Relaxed point defects in Mg10Sb2Te7 (R-3m)

Each is one defect in a periodic cell, named by the atoms that it adds and removes. Nearby atoms may have rearranged, and its site needn't be the most stable one. Unless it was free, the lattice is the bulk crystal's, which may come from another functional.

One interstitial Sb atom (Mg40Sb9Te28, charge -1), relaxed in r2SCAN+rVV10:
77
Lattice="-8.5906 0 0 -4.2953 -7.4397 0 -4.2953 -2.4799 31.0457" pbc="T T T"
Sb -9.686 -5.496 0.009
Mg -6.914 -6.066 0.74
Mg -8.595 -2.853 0.723
Mg -4.305 -2.577 0.998
Sb -2.109 -1.24 1.904
Sb -4.671 -5.038 2.162
Sb -6.567 -1.536 2.178
Mg -10.908 -6.306 2.338
Sb -8.628 -4.905 2.816
Mg -8.465 -7.651 3.723
Mg -10.975 -3.537 3.74
Mg -13.136 -7.63 3.827
Mg -6.414 -3.718 4.017
Te -10.882 -6.244 5.563
Te -4.315 -2.452 5.585
Te -6.474 -6.282 5.674
Te -8.685 -2.434 5.691
Mg -12.93 -7.441 7.232
Mg -8.698 -7.4 7.179
Mg -10.802 -3.774 7.179
Mg -6.572 -3.765 7.272
Te -8.692 -4.985 8.918
Te -4.389 -4.942 8.921
Te -6.498 -1.276 8.92
Te -2.248 -1.267 8.94
Mg -8.638 -7.462 10.54
Mg -12.97 -7.449 10.523
Mg -10.819 -3.691 10.542
Mg -6.489 -3.705 10.577
Te -10.769 -6.168 12.2
Te -6.47 -6.158 12.224
Te -8.611 -2.45 12.22
Te -4.323 -2.446 12.262
Mg -12.904 -7.404 13.856
Mg -8.627 -7.389 13.873
Mg -10.755 -3.706 13.872
Mg -6.468 -3.686 13.897
Te -6.463 -8.65 15.526
Te -10.769 -8.635 15.529
Te -8.615 -4.929 15.531
Te -4.309 -4.946 15.528
Mg -10.766 -6.174 17.201
Mg -6.452 -6.186 17.185
Mg -4.316 -2.452 17.161
Mg -8.62 -2.432 17.186
Te -8.606 -7.42 18.835
Te -10.759 -3.691 18.838
Te -6.456 -3.693 18.795
Te -12.895 -7.409 18.856
Mg -10.688 -6.132 20.536
Mg -6.432 -6.112 20.516
Mg -8.552 -2.446 20.518
Mg -4.286 -2.431 20.481
Te -14.964 -8.584 22.14
Te -10.681 -8.639 22.134
Te -12.857 -4.858 22.139
Te -8.517 -4.869 22.121
Mg -10.705 -6.143 23.824
Mg -4.187 -2.376 23.785
Mg -6.342 -6.164 23.88
Mg -8.563 -2.362 23.883
Te -8.567 -7.312 25.369
Te -10.646 -3.715 25.381
Te -12.748 -7.331 25.496
Te -6.434 -3.678 25.473
Mg -4.314 -2.419 27.038
Mg -10.439 -6.016 27.226
Mg -6.461 -5.892 27.313
Mg -8.415 -2.663 27.351
Sb -15.011 -8.62 28.241
Mg -12.7 -7.272 28.728
Sb -10.415 -8.648 28.896
Sb -12.629 -4.594 28.883
Sb -8.566 -4.999 29.155
Mg -6.352 -3.696 30.059
Mg -8.211 -7.639 30.321
Mg -10.562 -3.245 30.332

One interstitial Sb atom (Mg40Sb9Te28, charge -3), relaxed in r2SCAN+rVV10:
77
Lattice="-8.5906 0 0 -4.2953 -7.4397 0 -4.2953 -2.4799 31.0457" pbc="T T T"
Mg -3.421 -1.946 0.672
Mg -10.84 -6.259 1.044
Mg -8.56 -2.383 1.544
Mg -6.299 -6.22 1.604
Sb -4.184 -4.519 2.118
Sb -6.026 -1.374 2.091
Sb -8.638 -5.011 2.229
Sb -2.015 -1.182 3.066
Mg -12.454 -7.216 3.522
Mg -6.445 -3.709 3.877
Mg -8.638 -7.407 3.961
Mg -10.698 -3.8 3.965
Te -10.785 -6.219 5.688
Te -6.486 -6.073 5.779
Te -8.512 -2.547 5.776
Te -4.36 -2.506 5.805
Mg -12.99 -7.473 7.14
Mg -8.58 -7.446 7.255
Mg -10.748 -3.691 7.254
Mg -6.463 -3.711 7.319
Te -8.689 -5.006 9.023
Te -4.319 -5.015 9.026
Te -2.205 -1.268 8.996
Te -6.506 -1.217 9.035
Mg -12.936 -7.458 10.553
Mg -8.661 -7.455 10.578
Mg -10.798 -3.759 10.578
Mg -6.483 -3.728 10.551
Te -6.473 -6.189 12.247
Te -10.762 -6.196 12.315
Te -8.615 -2.477 12.253
Te -4.315 -2.472 12.28
Mg -12.928 -7.448 13.874
Mg -8.614 -7.44 13.892
Mg -10.763 -3.719 13.893
Mg -6.482 -3.73 13.867
Te -8.617 -4.968 15.53
Te -4.349 -4.97 15.524
Te -6.484 -1.273 15.522
Te -2.175 -1.245 15.526
Mg -10.787 -6.225 17.152
Mg -6.488 -6.212 17.187
Mg -8.627 -2.505 17.186
Mg -4.354 -2.509 17.177
Te -8.653 -7.47 18.749
Te -10.797 -3.759 18.744
Te -12.928 -7.465 18.797
Te -6.505 -3.759 18.835
Mg -10.765 -6.205 20.469
Mg -6.478 -6.237 20.502
Mg -8.645 -2.483 20.5
Mg -4.308 -2.482 20.503
Te -15.081 -8.699 21.99
Te -8.647 -4.985 22.01
Te -10.723 -8.674 22.08
Te -12.89 -4.941 22.079
Mg -10.767 -6.21 23.791
Mg -6.452 -6.219 23.794
Mg -8.595 -2.488 23.781
Mg -4.441 -2.562 23.923
Te -12.944 -7.485 25.202
Te -8.474 -7.49 25.336
Te -6.573 -3.804 25.308
Te -10.722 -3.589 25.337
Mg -10.361 -5.97 26.979
Mg -8.799 -2.279 27.237
Mg -6.462 -6.53 27.316
Mg -3.931 -2.327 27.489
Sb -10.727 -8.42 28.185
Sb -12.694 -5.163 28.193
Mg -6.393 -3.695 28.42
Sb -8.666 -4.985 29.041
Sb -14.861 -8.644 29.263
Mg -8.861 -7.598 30.202
Mg -12.48 -7.269 30.201
Mg -11.067 -3.927 30.192
Sb -5.243 -3.002 30.829

One interstitial Sb atom (Mg40Sb9Te28, charge +4, atomic moments summing to 0.5 μB), loosely relaxed in r2SCAN+rVV10:
77
Lattice="-8.5906 0 0 -4.2953 -7.4397 0 -4.2953 -2.4799 31.0457" pbc="T T T"
Mg -9.606 -7.323 1.019
Mg -6.474 -5.532 1.003
Mg -3.209 -3.587 0.984
Mg -8.51 -1.656 0.953
Sb -5.861 -2.756 1.644
Sb -12.324 -6.304 1.74
Sb -9.142 -4.408 1.933
Sb -2.586 -0.917 1.928
Mg -8.335 -6.542 3.667
Sb -6.329 -0.599 3.797
Mg -4.916 -7.363 4.139
Mg -6.979 -3.461 4.201
Mg -2.46 -3.481 4.178
Te -4.646 -2.248 5.625
Te -6.705 -5.854 5.666
Te -9.043 -2.264 5.706
Te -11.112 -5.894 5.777
Mg -8.892 -7.211 7.406
Mg -13.088 -7.238 7.523
Mg -6.642 -3.469 7.526
Mg -10.91 -3.481 7.605
Te -8.757 -4.774 8.984
Te -4.501 -4.738 8.97
Te -6.658 -1.034 8.977
Te -2.394 -0.972 8.951
Mg -13.009 -7.224 10.741
Mg -8.702 -7.214 10.724
Mg -6.559 -3.508 10.745
Mg -10.833 -3.49 10.754
Te -10.832 -5.996 12.249
Te -4.385 -2.274 12.249
Te -6.527 -5.996 12.266
Te -8.684 -2.273 12.264
Mg -8.668 -7.292 13.943
Mg -12.963 -7.278 13.953
Mg -10.813 -3.57 13.954
Mg -6.51 -3.566 13.955
Te -10.815 -8.537 15.528
Te -6.512 -8.549 15.531
Te -8.655 -4.834 15.526
Te -4.364 -4.815 15.535
Mg -10.798 -6.082 17.1
Mg -6.505 -6.088 17.099
Mg -8.657 -2.369 17.096
Mg -4.361 -2.357 17.099
Te -12.938 -7.377 18.803
Te -8.633 -7.392 18.804
Te -10.78 -3.674 18.804
Te -6.497 -3.655 18.803
Mg -10.766 -6.161 20.313
Mg -6.464 -6.161 20.31
Mg -8.617 -2.443 20.31
Mg -4.323 -2.442 20.311
Te -14.944 -8.71 22.106
Te -10.703 -8.615 22.1
Te -8.501 -4.992 22.101
Te -12.848 -4.894 22.102
Mg -6.348 -6.235 23.537
Mg -10.694 -6.145 23.52
Mg -8.496 -2.523 23.537
Mg -4.256 -2.419 23.515
Te -12.833 -7.45 25.419
Te -6.393 -3.726 25.413
Te -8.338 -7.745 25.513
Te -10.486 -4.041 25.519
Mg -12.668 -2.827 26.749
Mg -10.524 -6.567 26.763
Mg -6.314 -6.182 26.783
Mg -8.475 -2.476 26.775
Sb -12.93 -4.261 29.143
Sb -13.98 -9.755 29.243
Sb -10.781 -7.987 29.191
Sb -7.583 -6.064 29.233
Mg -8.09 -8.882 29.942
Mg -10.268 -5.122 29.88
Mg -13.458 -7.012 30.041
Mg -6.988 -3.337 30.043

One interstitial Sb atom (Mg40Sb9Te28, charge +2, atomic moments summing to 0.4 μB), relaxed in r2SCAN+rVV10:
77
Lattice="-8.5906 0 0 -4.2953 -7.4397 0 -4.2953 -2.4799 31.0457" pbc="T T T"
Mg -3.216 -3.496 0.933
Mg -9.77 -7.228 0.99
Mg -6.634 -5.532 0.983
Mg -8.564 -1.558 0.975
Sb -5.895 -2.771 1.497
Sb -3.919 -6.124 1.61
Sb -2.671 -0.901 1.945
Sb -9.184 -4.368 1.956
Sb -6.495 -0.755 3.578
Mg -8.574 -6.592 3.738
Mg -4.928 -7.412 4.004
Mg -2.505 -3.56 4.141
Mg -6.956 -3.49 4.134
Te -6.707 -5.907 5.586
Te -4.553 -2.41 5.742
Te -9.043 -2.326 5.708
Te -11.061 -5.987 5.759
Mg -8.907 -7.321 7.299
Mg -13.091 -7.328 7.422
Mg -6.662 -3.548 7.436
Mg -11.053 -3.555 7.461
Te -8.812 -4.838 8.949
Te -4.55 -4.869 9.021
Te -6.682 -1.118 8.986
Te -2.411 -1.036 8.955
Mg -8.751 -7.263 10.64
Mg -10.897 -3.561 10.649
Mg -13.082 -7.297 10.673
Mg -6.631 -3.599 10.668
Te -10.862 -6.049 12.248
Te -4.419 -2.327 12.242
Te -6.572 -6.049 12.299
Te -8.722 -2.331 12.267
Mg -12.98 -7.313 13.917
Mg -8.691 -7.318 13.905
Mg -10.841 -3.596 13.902
Mg -6.534 -3.589 13.915
Te -10.822 -8.564 15.541
Te -4.375 -4.843 15.546
Te -6.52 -8.582 15.552
Te -8.67 -4.852 15.55
Mg -10.802 -6.092 17.119
Mg -6.511 -6.105 17.117
Mg -8.657 -2.389 17.124
Mg -4.358 -2.38 17.122
Te -12.9 -7.38 18.831
Te -8.593 -7.402 18.834
Te -10.74 -3.682 18.841
Te -6.455 -3.66 18.832
Mg -10.708 -6.16 20.374
Mg -6.405 -6.168 20.379
Mg -8.552 -2.448 20.382
Mg -4.263 -2.435 20.377
Te -14.851 -8.69 22.144
Te -10.621 -8.587 22.126
Te -8.408 -4.973 22.141
Te -12.767 -4.866 22.133
Mg -10.604 -6.12 23.611
Mg -4.162 -2.391 23.615
Mg -6.244 -6.201 23.657
Mg -8.396 -2.493 23.658
Te -12.68 -7.348 25.435
Te -6.232 -3.601 25.434
Te -8.136 -7.691 25.533
Te -10.292 -3.984 25.54
Mg -10.256 -6.501 26.862
Mg -6.057 -5.988 26.937
Mg -12.381 -2.738 26.881
Mg -8.244 -2.311 26.951
Sb -10.933 -7.966 29.148
Sb -13.036 -4.232 29.135
Sb -14.159 -9.646 29.195
Sb -7.693 -5.912 29.166
Mg -10.376 -5.036 29.815
Mg -8.244 -8.722 29.907
Mg -13.553 -6.958 30.074
Mg -7.076 -3.27 30.093

One interstitial Sb atom (Mg40Sb9Te28, charge -2, atomic moments summing to 0.3 μB), loosely relaxed in r2SCAN+rVV10:
77
Lattice="-8.5906 0 0 -4.2953 -7.4397 0 -4.2953 -2.4799 31.0457" pbc="T T T"
Sb -1.187 -0.643 0.063
Mg -3.627 -2.081 0.588
Mg -10.801 -6.198 0.979
Mg -8.367 -2.482 1.539
Mg -6.326 -5.957 1.585
Sb -4.123 -4.467 2.108
Sb -5.969 -1.308 2.058
Sb -8.693 -5.004 2.326
Sb -1.839 -1.046 2.946
Mg -12.326 -7.094 3.533
Mg -6.367 -3.645 3.927
Mg -8.557 -7.375 3.98
Mg -10.658 -3.711 3.993
Te -10.712 -6.183 5.714
Te -6.419 -6.05 5.743
Te -8.469 -2.507 5.745
Te -4.25 -2.436 5.719
Mg -12.921 -7.444 7.16
Mg -8.522 -7.406 7.281
Mg -10.686 -3.672 7.28
Mg -6.405 -3.682 7.311
Te -8.633 -4.982 9.012
Te -4.289 -4.975 8.976
Te -6.452 -1.228 8.984
Te -2.157 -1.247 8.978
Mg -12.886 -7.437 10.549
Mg -8.622 -7.443 10.584
Mg -10.762 -3.738 10.585
Mg -6.444 -3.714 10.563
Te -6.438 -6.185 12.228
Te -8.589 -2.464 12.232
Te -10.741 -6.188 12.289
Te -4.285 -2.46 12.258
Mg -12.908 -7.443 13.878
Mg -8.601 -7.439 13.894
Mg -10.751 -3.716 13.895
Mg -6.468 -3.725 13.87
Te -8.61 -4.968 15.518
Te -4.344 -4.969 15.527
Te -6.477 -1.27 15.526
Te -2.166 -1.245 15.523
Mg -10.788 -6.228 17.155
Mg -6.49 -6.215 17.188
Mg -8.627 -2.512 17.188
Mg -4.349 -2.511 17.178
Te -12.935 -7.474 18.81
Te -8.666 -7.483 18.764
Te -10.808 -3.77 18.76
Te -6.502 -3.761 18.844
Mg -6.497 -6.251 20.497
Mg -10.773 -6.219 20.468
Mg -8.658 -2.502 20.5
Mg -4.318 -2.492 20.5
Te -15.088 -8.716 22.011
Te -10.754 -8.693 22.09
Te -12.901 -4.97 22.081
Te -8.653 -4.993 22.053
Mg -10.812 -6.247 23.771
Mg -6.471 -6.248 23.781
Mg -8.608 -2.532 23.801
Mg -4.453 -2.586 23.879
Te -12.995 -7.537 25.245
Te -8.528 -7.518 25.329
Te -10.763 -3.643 25.341
Te -6.578 -3.854 25.351
Mg -10.523 -6.083 26.945
Mg -6.491 -6.535 27.231
Mg -8.901 -2.376 27.29
Mg -4.031 -2.367 27.36
Sb -10.817 -8.519 28.232
Sb -12.771 -5.186 28.299
Mg -6.474 -3.767 28.524
Sb -8.771 -5.048 28.948
Sb -15.016 -8.637 29.268
Mg -8.999 -7.574 30.197
Mg -12.5 -7.302 30.221
Mg -11.057 -3.932 30.16

One interstitial Mg atom (Mg41Sb8Te28, charge +2), loosely relaxed in r2SCAN+rVV10:
77
Lattice="-8.5906 0 0 -4.2953 -7.4397 0 -4.2953 -2.4799 31.0457" pbc="T T T"
Mg -10.439 -6.475 0.819
Mg -6.417 -5.866 0.808
Mg -4.305 -2.573 0.792
Mg -8.971 -2.535 0.878
Sb -4.017 -5.098 1.884
Sb -6.612 -1.542 1.91
Sb -2.396 -0.934 1.976
Sb -8.604 -4.965 2.286
Mg -12.929 -7.489 3.459
Mg -6.076 -3.912 3.533
Mg -10.838 -3.383 3.511
Mg -8.96 -7.684 3.572
Mg -8.605 -4.904 5.346
Te -10.825 -6.387 5.434
Te -4.281 -2.505 5.418
Te -8.713 -2.202 5.444
Te -6.255 -6.187 5.457
Mg -8.689 -7.598 7.243
Mg -6.273 -3.715 7.264
Mg -10.874 -3.53 7.264
Mg -12.889 -7.426 7.367
Te -8.624 -4.935 8.555
Te -4.247 -4.948 8.921
Te -6.461 -1.293 8.894
Te -2.202 -1.155 8.859
Mg -8.574 -7.408 10.605
Mg -10.706 -3.658 10.602
Mg -6.342 -3.648 10.646
Mg -12.835 -7.378 10.683
Te -10.658 -6.137 12.185
Te -6.429 -6.122 12.157
Te -8.55 -2.452 12.151
Te -4.225 -2.423 12.231
Mg -12.879 -7.434 13.961
Mg -8.573 -7.41 13.953
Mg -10.709 -3.702 13.955
Mg -6.413 -3.704 13.956
Te -15.014 -8.66 15.537
Te -10.73 -8.665 15.53
Te -12.864 -4.961 15.531
Te -8.568 -4.941 15.541
Mg -10.736 -6.207 17.243
Mg -6.436 -6.206 17.246
Mg -8.586 -2.479 17.244
Mg -4.298 -2.488 17.239
Te -12.9 -7.462 18.893
Te -8.599 -7.467 18.888
Te -10.749 -3.741 18.886
Te -6.455 -3.742 18.889
Mg -10.732 -6.205 20.556
Mg -6.434 -6.213 20.565
Mg -8.571 -2.487 20.561
Mg -4.283 -2.493 20.557
Te -14.991 -8.69 22.249
Te -10.702 -8.656 22.243
Te -12.864 -4.952 22.236
Te -8.563 -4.958 22.254
Mg -10.74 -6.19 23.871
Mg -6.432 -6.231 23.88
Mg -8.532 -2.479 23.873
Mg -4.269 -2.493 23.868
Te -12.913 -7.45 25.614
Te -8.601 -7.502 25.597
Te -10.739 -3.761 25.591
Te -6.439 -3.753 25.588
Mg -6.504 -6.279 27.233
Mg -10.78 -6.167 27.195
Mg -8.486 -2.523 27.203
Mg -4.275 -2.511 27.205
Sb -8.61 -5.015 28.913
Sb -14.868 -8.989 28.955
Sb -10.643 -8.484 28.976
Sb -13.185 -4.824 29
Mg -12.928 -7.369 29.817
Mg -8.306 -7.525 29.984
Mg -10.869 -4.031 30.054
Mg -6.705 -3.472 30.067

One interstitial Mg atom (Mg41Sb8Te28, charge +1, atomic moments summing to 0.3 μB), relaxed in r2SCAN+rVV10:
77
Lattice="-8.5906 0 0 -4.2953 -7.4397 0 -4.2953 -2.4799 31.0457" pbc="T T T"
Mg -10.342 -6.268 0.763
Mg -6.569 -5.867 0.792
Mg -8.919 -2.802 0.82
Mg -4.316 -2.541 0.821
Sb -4.075 -5.129 1.839
Sb -6.64 -1.432 1.856
Sb -2.28 -1.028 1.958
Sb -8.535 -5.038 2.612
Mg -12.92 -7.504 3.495
Mg -6.059 -3.864 3.536
Mg -10.826 -3.462 3.504
Mg -4.621 -0.293 3.552
Mg -8.537 -4.97 5.442
Te -4.236 -2.515 5.423
Te -10.813 -6.405 5.525
Te -6.16 -6.227 5.589
Te -8.64 -2.252 5.559
Mg -8.609 -7.624 7.245
Mg -6.253 -3.705 7.259
Mg -10.815 -3.579 7.26
Mg -12.829 -7.438 7.388
Te -8.58 -4.973 8.649
Te -6.404 -1.307 8.931
Te -2.161 -1.204 8.906
Te -4.221 -4.931 8.957
Mg -8.556 -7.421 10.597
Mg -10.707 -3.673 10.606
Mg -6.348 -3.68 10.634
Mg -12.821 -7.395 10.667
Te -10.657 -6.154 12.198
Te -6.409 -6.148 12.171
Te -8.546 -2.461 12.163
Te -4.232 -2.432 12.257
Mg -8.578 -7.42 13.95
Mg -10.718 -3.707 13.95
Mg -6.418 -3.704 13.947
Mg -12.873 -7.437 13.952
Te -15.016 -8.663 15.532
Te -10.735 -8.669 15.536
Te -12.87 -4.966 15.533
Te -8.573 -4.945 15.531
Mg -10.745 -6.208 17.246
Mg -6.445 -6.209 17.248
Mg -8.598 -2.479 17.247
Mg -4.303 -2.489 17.239
Te -12.902 -7.456 18.887
Te -8.614 -7.466 18.866
Te -10.764 -3.74 18.87
Te -6.46 -3.731 18.871
Mg -10.739 -6.19 20.572
Mg -6.449 -6.197 20.566
Mg -8.582 -2.479 20.568
Mg -4.292 -2.477 20.563
Te -15.01 -8.67 22.214
Te -10.726 -8.653 22.219
Te -12.902 -4.937 22.21
Te -8.573 -4.946 22.203
Mg -10.776 -6.182 23.882
Mg -6.473 -6.219 23.889
Mg -8.578 -2.475 23.886
Mg -4.29 -2.474 23.872
Te -10.745 -3.75 25.519
Te -6.483 -3.73 25.546
Te -12.942 -7.437 25.558
Te -8.653 -7.441 25.55
Mg -6.553 -6.256 27.236
Mg -10.844 -6.085 27.243
Mg -8.498 -2.494 27.232
Mg -4.32 -2.45 27.15
Sb -14.991 -8.94 28.822
Sb -13.109 -4.783 28.831
Sb -10.706 -8.489 28.938
Sb -8.619 -4.963 28.957
Mg -13.026 -7.332 29.653
Mg -8.391 -7.512 29.975
Mg -10.891 -3.918 30.063
Mg -6.588 -3.513 30.06

Te in place of one Mg atom (Mg39Sb8Te29, charge +4), relaxed in r2SCAN+rVV10:
76
Lattice="-8.5906 0 0 -4.2953 -7.4397 0 -4.2953 -2.4799 31.0457" pbc="T T T"
Mg -7.588 -3.035 0.803
Mg -5.655 -6.994 0.961
Mg -10.977 -5.065 0.966
Sb -5.179 -4.22 1.795
Te -4.414 -1.241 1.805
Sb -7.295 -0.415 1.751
Sb -8.125 -5.674 1.945
Sb -1.642 -2.26 1.899
Mg -12.627 -7.675 4.297
Mg -8.476 -7.536 4.324
Mg -10.561 -3.663 4.332
Mg -6.194 -3.967 4.35
Te -6.204 -6.477 5.596
Te -10.614 -6.186 5.599
Te -8.307 -2.681 5.647
Te -4.153 -2.584 5.772
Mg -12.844 -7.579 7.526
Mg -8.523 -7.605 7.532
Mg -10.722 -3.911 7.554
Mg -6.363 -3.828 7.555
Te -8.523 -5.109 8.954
Te -4.277 -5.105 9.018
Te -2.078 -1.4 8.985
Te -6.408 -1.323 8.997
Mg -12.846 -7.509 10.748
Mg -8.545 -7.481 10.741
Mg -10.692 -3.77 10.75
Mg -6.395 -3.778 10.749
Te -10.701 -6.22 12.266
Te -6.406 -6.235 12.274
Te -8.543 -2.524 12.269
Te -4.259 -2.501 12.262
Mg -12.893 -7.459 13.954
Mg -8.597 -7.453 13.952
Mg -10.744 -3.743 13.955
Mg -6.448 -3.742 13.959
Te -8.611 -4.971 15.53
Te -4.313 -4.975 15.525
Te -6.461 -1.252 15.521
Te -2.168 -1.253 15.52
Mg -10.773 -6.21 17.102
Mg -6.474 -6.213 17.103
Mg -8.624 -2.484 17.1
Mg -4.329 -2.486 17.095
Te -12.953 -7.452 18.778
Te -8.669 -7.427 18.777
Te -10.816 -3.706 18.776
Te -6.515 -3.727 18.779
Mg -10.809 -6.167 20.308
Mg -6.523 -6.177 20.31
Mg -8.672 -2.464 20.308
Mg -4.378 -2.454 20.298
Te -10.787 -8.612 22.042
Te -12.929 -4.92 22.023
Te -15.134 -8.55 22.06
Te -8.676 -4.827 22.085
Mg -10.808 -6.126 23.517
Mg -6.506 -6.081 23.523
Mg -4.378 -2.432 23.488
Mg -8.679 -2.312 23.507
Te -6.501 -3.728 25.344
Te -12.962 -7.434 25.398
Te -8.794 -7.21 25.416
Te -10.974 -3.464 25.365
Mg -10.902 -5.906 26.71
Mg -8.677 -2.5 26.697
Mg -4.524 -2.255 26.709
Mg -6.54 -6.156 26.765
Sb -12.244 -5.735 29.108
Sb -8.846 -3.848 29.089
Sb -9.986 -9.4 29.202
Sb -15.324 -7.603 29.154
Mg -9.432 -6.569 29.897
Mg -11.504 -2.971 29.882
Mg -6.292 -4.759 30.044
Mg -12.67 -8.561 30.075

Te in place of one Mg atom (Mg39Sb8Te29, charge +2), relaxed in r2SCAN+rVV10:
76
Lattice="-8.5906 0 0 -4.2953 -7.4397 0 -4.2953 -2.4799 31.0457" pbc="T T T"
Te -4.539 -1.83 0.745
Mg -6.092 -6.155 0.829
Mg -10.843 -6.02 0.82
Mg -8.817 -2.974 0.751
Sb -4.263 -4.373 1.942
Sb -7.283 -1.036 1.916
Sb -8.457 -5.345 2.032
Sb -1.774 -1.173 2.083
Mg -6.531 -3.652 3.775
Mg -10.572 -3.643 3.766
Mg -8.388 -7.399 3.963
Mg -12.836 -7.461 4.254
Te -10.67 -6.081 5.395
Te -4.289 -2.389 5.359
Te -6.35 -6.094 5.505
Te -8.534 -2.543 5.57
Mg -10.737 -3.738 7.23
Mg -8.605 -7.489 7.256
Mg -6.412 -3.687 7.27
Mg -12.908 -7.407 7.377
Te -8.579 -5 8.824
Te -2.157 -1.268 8.823
Te -6.453 -1.224 8.849
Te -4.282 -4.924 8.854
Mg -12.85 -7.418 10.63
Mg -8.554 -7.413 10.591
Mg -10.685 -3.718 10.583
Mg -6.42 -3.717 10.592
Te -10.698 -6.179 12.21
Te -6.389 -6.18 12.196
Te -8.541 -2.46 12.188
Te -4.254 -2.454 12.193
Mg -8.564 -7.451 13.913
Mg -12.864 -7.444 13.929
Mg -10.723 -3.722 13.91
Mg -6.413 -3.719 13.911
Te -8.573 -4.97 15.541
Te -12.874 -4.97 15.556
Te -10.72 -1.253 15.55
Te -6.432 -1.25 15.558
Mg -10.722 -6.216 17.195
Mg -6.447 -6.22 17.203
Mg -8.579 -2.507 17.202
Mg -4.287 -2.503 17.205
Te -12.905 -7.474 18.916
Te -8.609 -7.486 18.898
Te -10.75 -3.765 18.887
Te -6.449 -3.768 18.909
Mg -10.75 -6.221 20.518
Mg -6.462 -6.244 20.515
Mg -8.589 -2.507 20.509
Mg -4.283 -2.529 20.525
Te -10.7 -8.693 22.232
Te -8.57 -4.96 22.238
Te -15.008 -8.718 22.274
Te -12.852 -4.968 22.279
Mg -10.692 -6.233 23.843
Mg -6.494 -6.216 23.814
Mg -8.521 -2.507 23.828
Mg -4.289 -2.491 23.841
Te -12.927 -7.473 25.489
Te -8.631 -7.509 25.618
Te -6.405 -3.787 25.579
Te -10.638 -3.848 25.707
Mg -10.904 -6.398 27.212
Mg -6.549 -6.261 27.183
Mg -4.214 -2.655 27.219
Mg -8.348 -2.244 27.174
Sb -8.998 -4.58 28.596
Sb -15.078 -8.662 28.93
Sb -10.463 -8.792 29.001
Sb -13.058 -5.284 28.961
Mg -8.512 -7.013 29.863
Mg -6.561 -3.868 30.031
Mg -12.751 -7.848 30.059
Mg -11.243 -3.654 30.084

Te in place of one Mg atom (Mg39Sb8Te29, charge +3, atomic moments summing to 0.5 μB), relaxed in r2SCAN+rVV10:
76
Lattice="-8.5906 0 0 -4.2953 -7.4397 0 -4.2953 -2.4799 31.0457" pbc="T T T"
Mg -7.712 -3.183 0.85
Mg -5.493 -6.835 0.998
Mg -10.908 -5.157 1.087
Te -4.404 -1.259 1.734
Sb -5.092 -4.076 1.79
Sb -7.245 -0.586 1.767
Sb -8.047 -5.747 1.962
Sb -1.599 -2.046 1.95
Mg -12.765 -7.733 4.211
Mg -6.349 -3.997 4.236
Mg -8.523 -7.547 4.253
Mg -10.632 -3.641 4.257
Te -10.687 -6.197 5.508
Te -6.269 -6.463 5.617
Te -8.389 -2.695 5.673
Te -4.233 -2.589 5.698
Mg -12.837 -7.567 7.468
Mg -8.538 -7.612 7.462
Mg -10.717 -3.905 7.471
Mg -6.363 -3.862 7.489
Te -8.537 -5.121 8.925
Te -2.09 -1.399 8.948
Te -4.267 -5.096 8.985
Te -6.414 -1.333 8.955
Mg -12.85 -7.52 10.701
Mg -8.548 -7.506 10.692
Mg -10.694 -3.786 10.699
Mg -6.399 -3.788 10.705
Te -10.704 -6.233 12.245
Te -6.409 -6.245 12.244
Te -8.547 -2.532 12.239
Te -4.264 -2.514 12.242
Mg -12.891 -7.463 13.926
Mg -8.597 -7.457 13.925
Mg -10.745 -3.751 13.929
Mg -6.447 -3.75 13.933
Te -8.61 -4.973 15.52
Te -4.315 -4.98 15.517
Te -6.462 -1.258 15.512
Te -2.168 -1.257 15.509
Mg -10.772 -6.214 17.103
Mg -6.474 -6.215 17.106
Mg -8.624 -2.482 17.101
Mg -4.329 -2.487 17.093
Te -12.949 -7.443 18.79
Te -8.664 -7.423 18.787
Te -10.812 -3.703 18.782
Te -6.51 -3.718 18.789
Mg -10.802 -6.152 20.332
Mg -6.521 -6.159 20.338
Mg -8.671 -2.453 20.329
Mg -4.37 -2.449 20.316
Te -12.93 -4.904 22.048
Te -10.781 -8.59 22.067
Te -15.126 -8.541 22.079
Te -8.667 -4.817 22.111
Mg -4.376 -2.409 23.519
Mg -8.666 -2.286 23.544
Mg -10.81 -6.101 23.572
Mg -6.5 -6.076 23.584
Te -12.942 -7.367 25.418
Te -8.754 -7.178 25.449
Te -6.477 -3.678 25.372
Te -10.942 -3.444 25.372
Mg -8.651 -2.415 26.727
Mg -4.471 -2.224 26.735
Mg -10.818 -5.832 26.818
Mg -6.528 -6.081 26.876
Sb -8.868 -3.944 29.011
Sb -12.342 -5.832 29.129
Sb -9.884 -9.374 29.227
Sb -15.255 -7.616 29.229
Mg -11.499 -3.085 29.931
Mg -9.463 -6.579 29.95
Mg -12.629 -8.726 30.152
Mg -6.336 -4.67 30.156
